Relaxed structures from a DFT study of an ordered monolayer of the alkene C8H8 (Ge-H* + R-CH=CH2 → Ge-CH2CH2R*, R = phenyl) on Ge(100)-(2×1), with one H on each dimer atom; 3.13 molecules per nm², 2 per cell

They can include metastable forms, forms that only their symmetry keeps from distorting, and reference structures, such as a clean host or a free molecule. Many lattices were held, and may come from another functional. Learned potentials proposed many of the starting structures, and made any amorphous part.

A free molecule (8 C and 8 H atoms), relaxed in rev-vdW-DF2:
16
pbc="F F F"
C -0.279 0.003 -2.864
C 0.577 0.001 -1.831
C 0.247 0 -0.402
C 1.294 -0.005 0.537
C 1.037 -0.004 1.907
C -0.278 -0.003 2.37
C -1.332 0.001 1.45
C -1.074 0.004 0.083
H -1.363 0.005 -2.732
H 0.086 0.004 -3.891
H 1.651 -0.001 -2.051
H 2.327 -0.006 0.178
H 1.868 -0.008 2.616
H -0.484 -0.003 3.442
H -2.365 0.005 1.805
H -1.911 0.006 -0.617

A slab (16 C, 28 Ge and 28 H atoms), relaxed in rev-vdW-DF2 with the first 16 atoms held:
72
Lattice="5.6567 -5.6567 0 5.6567 5.6567 0 0 0 36" pbc="T T F"
H 4.811 -3.675 1
H 6.503 -1.982 1
H 1.98 -0.848 1.007
H 7.639 -0.846 1
H 3.677 0.848 1.007
H 9.331 0.846 1
H 4.808 1.98 1.007
H 6.505 3.677 1.007
Ge 5.657 -2.828 1.937
Ge 2.828 0 1.937
Ge 8.485 0 1.937
Ge 5.657 2.828 1.937
Ge 4.243 -1.414 3.352
Ge 1.414 1.414 3.352
Ge 7.071 1.414 3.352
Ge 4.243 4.243 3.352
Ge 5.635 -5.636 4.798
Ge 2.849 -2.848 4.799
Ge 8.463 -2.807 4.798
Ge 5.677 -0.019 4.799
Ge 1.416 -1.41 6.171
Ge 4.244 1.419 6.171
Ge 7.068 -1.415 6.323
Ge 9.897 1.413 6.323
Ge 2.832 0.004 7.577
Ge 5.66 2.833 7.576
Ge 5.661 -2.837 7.818
Ge 8.489 -0.009 7.818
Ge 4.158 -1.355 9.155
Ge 1.491 1.335 9.166
Ge 6.986 1.474 9.154
Ge 4.319 4.164 9.167
Ge 5.101 0.526 10.435
Ge 7.929 3.354 10.434
Ge 0.522 -0.52 10.479
Ge 3.35 2.308 10.478
H 5.689 -3.551 11.802
H 8.509 -0.725 11.802
H 5.455 0.173 11.911
H 8.281 3 11.911
H 6.992 -1.54 12.136
H 9.825 1.295 12.131
C 0.239 0.027 12.381
C 3.067 2.854 12.38
C 5.21 -4.272 12.495
C 8.035 -1.447 12.497
H 1.248 0.042 12.829
H 4.077 2.872 12.828
H 2.498 2.059 12.891
H 5.324 4.891 12.891
H 4.557 -1.727 13.106
H 7.394 1.101 13.109
C 5.184 -3.647 13.877
C 8.011 -0.822 13.879
C 4.799 -2.303 14.006
C 7.633 0.524 14.008
H 5.799 -5.41 14.973
C 5.508 -4.358 15.038
H 8.617 -2.589 14.974
C 8.332 -1.536 15.039
C 4.73 -1.688 15.254
H 4.446 -0.634 15.327
C 7.567 1.138 15.257
H 7.29 2.193 15.33
C 5.443 -3.744 16.292
C 8.269 -0.922 16.294
C 5.053 -2.41 16.406
C 7.886 0.413 16.408
H 5.694 -4.319 17.186
H 8.518 -1.499 17.188
H 5.013 -1.928 17.385
H 7.848 0.895 17.388

A slab (16 C, 28 Ge and 28 H atoms), relaxed in rev-vdW-DF2 with the first 16 atoms held:
72
Lattice="8.4851 -2.8284 0 5.6567 5.6567 0 0 0 36" pbc="T T F"
H 6.503 -1.982 1
H 7.639 -0.846 1
H 3.677 0.848 1.007
H 9.331 0.846 1
H 4.808 1.98 1.007
H 10.467 1.982 1
H 6.505 3.677 1.007
H 7.637 4.808 1.007
Ge 2.828 0 1.937
Ge 8.485 0 1.937
Ge 5.657 2.828 1.937
Ge 11.313 2.828 1.937
Ge 4.243 -1.414 3.352
Ge 1.414 1.414 3.352
Ge 7.071 1.414 3.352
Ge 4.243 4.243 3.352
Ge 8.464 -2.807 4.78
Ge 5.675 -0.019 4.781
Ge 11.293 0.021 4.787
Ge 8.508 2.806 4.784
Ge 4.247 1.416 6.146
Ge 7.071 4.243 6.135
Ge 7.07 -1.412 6.291
Ge 9.9 1.413 6.306
Ge 2.825 -0.001 7.525
Ge 5.668 2.829 7.535
Ge 8.484 -0.012 7.784
Ge 11.328 2.827 7.779
Ge 4.166 -1.34 9.091
Ge 1.487 1.323 9.109
Ge 6.99 1.477 9.116
Ge 4.332 4.164 9.109
Ge 5.084 0.549 10.366
Ge 3.321 2.332 10.408
Ge 7.984 3.333 10.395
Ge 6.205 5.106 10.42
H 7.791 -0.888 11.458
H 6.541 -2.125 11.619
H 5.432 0.169 11.826
H 8.405 2.961 11.854
C 7.425 -1.691 12.126
C 8.504 -2.773 12.251
C 11.359 0.049 12.294
H 11.52 1.139 12.346
H 10.281 -0.125 12.442
H 0.923 0.437 12.755
H 5.315 4.842 12.824
H 8.165 0.723 13.159
H 4.779 2.256 13.156
H 3.488 1.068 13.333
C 6.989 -1.071 13.433
C 3.7 2.153 13.37
C 7.466 0.192 13.815
H 11.348 2.947 13.996
C 6.075 -1.723 14.273
C 3.417 2.684 14.756
H 9.933 -1.035 14.889
H 5.311 3.705 14.941
C 7.037 0.793 14.999
H 7.418 1.78 15.275
C 10.682 -0.415 15.392
C 4.353 3.487 15.422
C 5.642 -1.123 15.457
C 6.117 0.139 15.822
H 10.585 4.009 16.097
C 10.404 0.104 16.656
H 5.761 0.617 16.737
C 4.08 4.01 16.687
H 9.445 -0.116 17.131
H 4.819 4.642 17.185
C 11.345 0.905 17.309
H 11.129 1.312 18.299

A slab (28 Ge and 12 H atoms), relaxed in rev-vdW-DF2 with the first 16 atoms held:
40
Lattice="8.4851 -2.8284 0 5.6567 5.6567 0 0 0 36" pbc="T T F"
H 6.503 -1.982 1
H 7.639 -0.846 1
H 3.677 0.848 1.007
H 9.331 0.846 1
H 4.808 1.98 1.007
H 10.467 1.982 1
H 6.505 3.677 1.007
H 7.637 4.808 1.007
Ge 2.828 0 1.937
Ge 8.485 0 1.937
Ge 5.657 2.828 1.937
Ge 11.313 2.828 1.937
Ge 4.243 -1.414 3.352
Ge 1.414 1.414 3.352
Ge 7.071 1.414 3.352
Ge 4.243 4.243 3.352
Ge 8.464 -2.807 4.783
Ge 5.677 -0.021 4.783
Ge 11.293 0.021 4.783
Ge 8.506 2.808 4.783
Ge 4.242 1.415 6.139
Ge 7.071 4.243 6.14
Ge 7.071 -1.414 6.299
Ge 9.899 1.414 6.299
Ge 2.828 0 7.528
Ge 5.656 2.829 7.529
Ge 8.484 0 7.782
Ge 11.313 2.829 7.782
Ge 4.162 -1.336 9.105
Ge 1.494 1.336 9.104
Ge 6.99 1.492 9.106
Ge 4.323 4.165 9.106
Ge 5.13 0.525 10.39
Ge 3.353 2.304 10.389
Ge 7.959 3.353 10.389
Ge 6.183 5.133 10.389
H 5.52 0.134 11.844
H 2.962 2.693 11.843
H 8.35 2.963 11.843
H 5.794 5.523 11.844

A slab (16 C, 28 Ge and 28 H atoms), relaxed in rev-vdW-DF2 with the first 16 atoms held:
72
Lattice="5.6567 -5.6567 0 5.6567 5.6567 0 0 0 36" pbc="T T F"
H 4.811 -3.675 1
H 6.503 -1.982 1
H 1.98 -0.848 1.007
H 7.639 -0.846 1
H 3.677 0.848 1.007
H 9.331 0.846 1
H 4.808 1.98 1.007
H 6.505 3.677 1.007
Ge 5.657 -2.828 1.937
Ge 2.828 0 1.937
Ge 8.485 0 1.937
Ge 5.657 2.828 1.937
Ge 4.243 -1.414 3.352
Ge 1.414 1.414 3.352
Ge 7.071 1.414 3.352
Ge 4.243 4.243 3.352
Ge 5.635 -5.634 4.802
Ge 2.849 -2.849 4.794
Ge 8.464 -2.807 4.795
Ge 5.679 -0.021 4.801
Ge 4.237 1.413 6.166
Ge 7.069 4.236 6.167
Ge 4.238 -4.236 6.325
Ge 7.077 -1.417 6.324
Ge 2.826 -0.006 7.569
Ge 5.651 2.825 7.57
Ge 5.653 -2.82 7.821
Ge 8.492 -0.003 7.822
Ge 1.483 1.328 9.146
Ge 4.179 -1.31 9.164
Ge 6.982 1.481 9.151
Ge 4.348 4.182 9.163
Ge 3.339 2.319 10.424
Ge 7.973 3.339 10.427
Ge 0.549 -0.518 10.501
Ge 5.133 0.547 10.505
H 2.886 2.724 11.864
H 8.375 2.889 11.868
H 5.999 -0.992 12.339
H 10.32 0.366 12.316
C 5.527 0.005 12.393
C 5.657 5.547 12.383
H 3.45 -0.564 12.683
H 5.104 3.465 12.673
H 0.696 0.632 12.811
H 6.266 0.703 12.823
C 4.245 -0.038 13.244
C 5.603 4.273 13.243
H 3.881 0.99 13.415
H 6.628 3.921 13.45
H 8.581 -1.051 13.587
H 4.51 -2.712 13.692
C 9.123 -1.019 14.538
C 4.861 4.475 14.543
C 4.575 -2.131 14.618
C 4.447 -0.734 14.569
C 8.417 -0.832 15.726
H 7.331 -0.72 15.705
H 4.424 1.082 15.742
C 4.77 -2.792 15.832
C 4.525 -0.009 15.765
H 6.625 4.381 15.789
C 5.537 4.509 15.77
H 4.856 -3.881 15.852
C 9.103 -0.803 16.945
C 4.845 -2.057 17.019
C 4.722 -0.666 16.983
C 4.833 4.698 16.964
H 8.551 -0.66 17.877
H 4.778 -0.086 17.907
H 5.374 4.718 17.913
H 4.997 -2.571 17.97
